Relaxed surfaces of HfBaSi3O9 (P63)

Miller indices refer to the conventional cell with roughly a = 6.8 Å, c = 10.0 Å. A slab's termination, or an adsorbate's site, needn't be the most stable one. Unless it was free, the lattice is the bulk crystal's, which may come from another functional.

A (20-23) slab (10 Ba, 10 Hf, 90 O and 30 Si atoms), relaxed in r2SCAN with the first 55 atoms held:
140
Lattice="6.9152 0 0 3.4576 27.1332 0 0 0 26.8885" pbc="T T F"
O 3.845 5.241 11.357
O 2.597 17.251 11.432
O 5.284 24.073 11.388
Si 2.217 5.162 11.626
Hf 3.458 15.367 11.617
Si 3.02 18.787 11.56
Si 4.698 25.547 11.586
Si 3.895 11.922 11.652
O 9.985 25.29 11.697
O 2.375 11.428 12.032
O 4.033 13.45 12.127
O 8.058 27.004 12.141
Si 5.135 4.66 12.193
O 1.718 6.552 12.257
O 5.089 16.368 12.432
Ba 3.458 22.328 12.44
O 7.776 23.19 12.388
O 7.685 9.511 12.515
O 4.928 10.983 12.535
Hf 6.915 7.593 12.739
Ba 6.915 1.648 12.814
O 1.987 3.999 12.763
O 5.197 26.344 12.888
O 5.772 5.892 13.004
O 2.882 19.447 13.017
O 4.541 3.554 13.266
Si 1.78 10.499 13.262
O 2.687 15.381 13.549
O 5.284 8.524 13.632
O 7.303 16.824 13.601
O 2.597 1.702 13.676
Si 3.02 3.238 13.803
Si 4.698 9.998 13.83
O 3.07 9.741 13.941
Si 5.675 16.746 13.87
Si 7.352 23.506 13.896
Hf 6.915 26.951 13.861
O 5.832 23.011 14.276
O 8.058 11.455 14.385
Si 8.593 16.244 14.437
O 7.491 25.033 14.371
O 5.176 18.136 14.501
O 7.776 7.641 14.632
O 5.089 0.819 14.675
Ba 3.458 6.779 14.684
O 4.228 21.095 14.759
O 8.386 22.567 14.779
O 5.445 15.582 15.007
Hf 3.458 19.176 14.983
O 5.197 10.795 15.131
Ba 3.458 13.232 15.058
O 2.315 17.476 15.248
O 2.882 3.897 15.261
O 7.998 15.138 15.51
Si 5.237 22.083 15.506
O 2.733 10.579 7.67
O 4.935 13.423 7.804
O 4.348 27.051 7.842
Ba 6.539 25.85 8.007
O 8.632 19.891 8.057
Hf 3.431 12.146 8.323
O 6.264 8.369 8.35
Ba 3.744 5.805 8.602
O 6.163 23.558 8.607
O 4.985 3.572 8.698
O 6.918 15.106 8.699
O 6.443 5.737 8.82
O 1.751 13.022 8.817
O 1.647 7.483 9.037
O 6.114 19.436 9.038
Si 5.501 14.261 9.054
Ba 7.746 17.683 9.098
Si 6.978 7.21 9.231
Si 0.452 0.327 9.294
Si 9.145 20.693 9.331
O 3.847 20.88 9.261
Hf 6.702 3.772 9.445
Ba 7.75 10.162 9.431
O 0.568 1.907 9.667
Si 7.784 14.04 9.686
O 4.402 15.139 9.815
O 8.528 22.088 9.82
O 9.31 27.022 9.806
Si 5.149 20.223 10.01
O 4.078 11.607 10.098
O 6.387 13.267 10.097
O 1.641 4.73 10.202
Hf 6.844 23.125 10.332
O 7.692 25.06 10.289
O 4.913 26.598 10.342
O 8.908 19.645 10.63
O 6.52 7.56 10.78
O 8.591 14.785 10.817
O 5.746 21.438 10.895
Si 8.706 26.06 10.984
O 4.531 19.121 11.087
O 6.176 3.796 11.368
O 6.118 27.035 15.828
O 0.354 1.226 15.928
O 5.991 13.227 15.874
Si 6.498 14.781 15.922
Si 7.306 7.834 16.134
Hf 6.994 11.159 16.085
Si 8.056 21.743 16.109
Si 5.664 0.993 16.168
O 6.504 21.252 16.188
O 8.966 20.41 16.335
O 5.848 7.271 16.542
O 7.464 9.377 16.592
O 4.621 23.03 16.68
Si 1.646 0.737 16.781
O 5.009 2.228 16.933
O 1.831 12.295 16.931
O 1.545 6.93 16.96
Ba 6.663 18.351 17.027
Hf 3.51 3.518 17.102
O 4.08 19.14 17.064
O 9.043 26.751 17.144
O 4.762 5.049 17.179
Ba 6.917 25.216 17.217
O 8.34 22.798 17.318
O 2.32 1.94 17.553
Si 5.612 13.264 17.615
O 6.221 14.83 17.567
O 4.002 13.365 17.793
Si 5.229 6.442 17.891
Si 2.826 19.8 17.863
O 4.639 26.673 17.857
O 6.248 11.886 17.967
Si 1.253 5.876 18.121
Hf 3.23 22.993 18.053
O 2.145 4.627 18.277
Si 2.486 12.862 18.262
O 8.578 18.938 18.451
Si 10.025 26.523 18.597
O 6.709 6.039 18.701
O 4.119 7.176 18.667
O 3.306 21.125 18.697
O 9.99 24.774 18.738
O 1.955 13.21 19.632

A (20-23) slab (10 Ba, 10 Hf, 90 O and 30 Si atoms), relaxed in r2SCAN with the first 55 atoms held:
140
Lattice="6.9152 0 0 3.4576 27.1332 0 0 0 26.8885" pbc="T T F"
O 3.845 5.241 11.357
O 2.597 17.251 11.432
O 5.284 24.073 11.388
Si 2.217 5.162 11.626
Hf 3.458 15.367 11.617
Si 3.02 18.787 11.56
Si 4.698 25.547 11.586
Si 3.895 11.922 11.652
O 9.985 25.29 11.697
O 2.375 11.428 12.032
O 4.033 13.45 12.127
O 8.058 27.004 12.141
Si 5.135 4.66 12.193
O 1.718 6.552 12.257
O 5.089 16.368 12.432
Ba 3.458 22.328 12.44
O 7.776 23.19 12.388
O 7.685 9.511 12.515
O 4.928 10.983 12.535
Hf 6.915 7.593 12.739
Ba 6.915 1.648 12.814
O 1.987 3.999 12.763
O 5.197 26.344 12.888
O 5.772 5.892 13.004
O 2.882 19.447 13.017
O 4.541 3.554 13.266
Si 1.78 10.499 13.262
O 2.687 15.381 13.549
O 5.284 8.524 13.632
O 7.303 16.824 13.601
O 2.597 1.702 13.676
Si 3.02 3.238 13.803
Si 4.698 9.998 13.83
O 3.07 9.741 13.941
Si 5.675 16.746 13.87
Si 7.352 23.506 13.896
Hf 6.915 26.951 13.861
O 5.832 23.011 14.276
O 8.058 11.455 14.385
Si 8.593 16.244 14.437
O 7.491 25.033 14.371
O 5.176 18.136 14.501
O 7.776 7.641 14.632
O 5.089 0.819 14.675
Ba 3.458 6.779 14.684
O 4.228 21.095 14.759
O 8.386 22.567 14.779
O 5.445 15.582 15.007
Hf 3.458 19.176 14.983
O 5.197 10.795 15.131
Ba 3.458 13.232 15.058
O 2.315 17.476 15.248
O 2.882 3.897 15.261
O 7.998 15.138 15.51
Si 5.237 22.083 15.506
O 2.763 10.704 7.498
O 4.949 13.424 7.793
O 4.319 26.979 7.839
O 8.656 19.955 8.045
Ba 6.514 25.791 7.995
Hf 3.423 12.206 8.337
O 5.9 8.202 8.436
O 6.942 5.774 8.562
O 6.177 23.52 8.611
O 5.045 4.212 8.716
Ba 7.443 10.29 8.73
O 1.711 13.06 8.75
O 6.902 15.142 8.705
Ba 3.814 6.584 8.805
Si 5.497 14.283 9.048
Ba 7.8 17.728 9.026
O 1.555 7.901 9.095
O 6.12 19.414 9.056
Si 6.985 7.283 9.223
Si 0.417 0.331 9.264
Si 9.176 20.719 9.338
O 3.878 20.895 9.284
Hf 6.809 3.897 9.441
O 0.466 1.952 9.499
Si 7.774 14.06 9.676
O 4.368 15.13 9.79
O 9.285 27.036 9.807
O 8.572 22.108 9.866
Si 5.168 20.214 10.029
O 4.084 11.621 10.087
O 6.38 13.279 10.076
O 1.641 4.724 10.221
Hf 6.856 23.108 10.343
O 7.683 25.06 10.289
O 4.878 26.659 10.368
O 8.922 19.642 10.613
O 6.445 7.301 10.781
O 8.598 14.771 10.81
O 5.782 21.421 10.917
Si 8.701 26.057 10.984
O 4.536 19.118 11.103
O 6.175 3.801 11.344
O 6.119 27.034 15.827
O 0.354 1.224 15.925
O 5.991 13.226 15.874
Si 6.498 14.78 15.922
Si 7.306 7.834 16.134
Hf 6.995 11.158 16.08
Si 8.056 21.743 16.109
Si 5.664 0.992 16.168
O 6.503 21.253 16.188
O 8.966 20.41 16.335
O 5.85 7.268 16.544
O 7.463 9.376 16.593
O 4.621 23.031 16.679
Si 1.646 0.738 16.78
O 5.009 2.225 16.935
O 1.831 12.298 16.931
O 1.546 6.931 16.959
Ba 6.662 18.344 17.029
Hf 3.511 3.519 17.102
O 4.079 19.139 17.065
O 9.044 26.749 17.143
O 4.768 5.044 17.183
Ba 6.916 25.214 17.216
O 8.341 22.799 17.317
O 2.32 1.939 17.552
Si 5.612 13.263 17.615
O 6.222 14.83 17.566
O 4.003 13.366 17.791
Si 5.232 6.438 17.893
Si 2.825 19.799 17.863
O 4.639 26.672 17.855
O 6.249 11.886 17.967
Si 1.257 5.879 18.122
Hf 3.23 22.991 18.053
O 2.147 4.627 18.275
Si 2.487 12.861 18.262
O 8.576 18.939 18.451
Si 10.025 26.52 18.593
O 6.713 6.039 18.703
O 4.118 7.167 18.668
O 3.306 21.125 18.697
O 9.989 24.773 18.739
O 1.96 13.211 19.633

A (11-21) slab (8 Ba, 8 Hf, 72 O and 24 Si atoms), relaxed in r2SCAN with the first 46 atoms held:
112
Lattice="11.9774 0 0 5.9887 10.7384 0 0 0 28.7306" pbc="T T F"
O 3.591 5.304 12.029
O 13.364 4.051 12.247
O 16.58 9.422 12.24
O 7.427 9.452 12.155
Si 15.658 10.728 12.237
O 10.539 4.022 12.333
Si 5.214 5.343 12.286
O 5.661 6.885 12.283
Hf 11.977 2.553 12.647
O 10.325 1.327 12.838
O 10.653 6.693 12.848
Ba 7.985 3.195 12.865
Si 14.285 5.084 13.046
Si 12.753 10.47 12.998
O 11.925 9.112 13.155
O 14.375 10.283 13.177
O 1.324 1.144 13.375
O 13.63 6.51 13.385
Si 7.521 10.296 13.508
O 5.467 4.706 13.789
O 6.316 0.952 13.94
O 9.058 9.992 14.033
Hf 11.977 7.366 14.284
O 2.92 4.482 14.447
Ba 15.97 8.008 14.502
O 12.03 3.249 14.606
O 6.511 9.768 14.691
Si 4.456 4.403 15.048
O 9.58 4.191 15.303
O 13.416 8.338 15.428
O 7.375 2.938 15.521
O 10.591 8.309 15.514
Si 9.67 9.615 15.511
O 4.55 2.909 15.606
Si 11.202 4.23 15.559
O 11.65 5.772 15.557
Hf 5.989 1.44 15.92
O 4.337 0.214 16.111
Ba 1.996 2.082 16.139
O 4.664 5.58 16.121
Si 8.296 3.971 16.319
Si 6.764 9.357 16.271
O 5.936 7.998 16.428
O 8.386 9.17 16.451
O 7.313 0.031 16.649
O 7.641 5.397 16.658
O 4.294 7.473 7.107
Ba 15.731 10.062 7.96
O 12.303 5.81 8.096
O 11.237 1.355 8.25
Si 4.54 6.821 8.477
O 1.86 1.527 8.836
O 4.601 5.276 8.845
O 9.676 6.451 8.792
O 13.454 10.681 8.768
Si 3.424 1.285 9.01
O 4.259 2.629 9.001
O 7.435 5.016 8.962
Si 11.308 6.555 9.079
O 9.981 10.64 9.287
Si 12.261 1.054 9.403
Hf 5.998 3.774 9.446
Ba 13.657 4.292 9.498
O 11.65 8.051 9.485
Si 8.351 6.148 9.673
O 4.556 7.817 9.715
O 6.183 10.219 9.81
O 7.508 7.486 10
O 7.151 2.268 10.056
Si 7.485 0.655 10.158
O 11.468 5.649 10.509
O 12.238 2.041 10.709
O 9.016 0.433 10.803
Hf 6.048 8.542 10.957
Ba 10.101 9.024 11.146
O 8.896 5.605 11.156
O 5.963 4.306 11.326
O 6.512 0.178 11.432
Si 10.439 5.506 11.751
Si 13.51 9.157 16.791
O 11.468 3.598 17.1
O 6.349 10.616 17.23
O 15.048 8.946 17.349
Hf 5.931 6.235 17.6
Ba 10.016 6.933 17.598
O 8.928 3.332 17.737
O 5.717 2.045 17.989
O 12.522 8.509 17.956
O 3.2 3.381 18.053
Si 10.449 3.287 18.328
Si 4.796 3.193 18.652
O 5.59 4.567 18.714
O 7.455 7.191 18.773
O 4.692 7.307 18.75
Si 15.677 8.53 18.826
Hf 11.976 0.285 19.1
O 10.662 1.895 19.079
Ba 7.785 0.977 19.252
O 1.534 1.681 19.288
O 10.677 4.529 19.395
O 16.297 9.943 19.38
Si 2.551 2.904 19.52
Si 8.03 8.423 19.573
Si 12.843 8.483 19.597
O 9.565 8.436 19.705
O 14.421 8.088 19.753
O 7.072 9.602 20.017
O 4.075 2.693 20.108
O 12.109 7.072 20.099
O 13.695 4.122 20.243
O 12.562 9.868 20.266
Hf 12.134 5.215 20.462
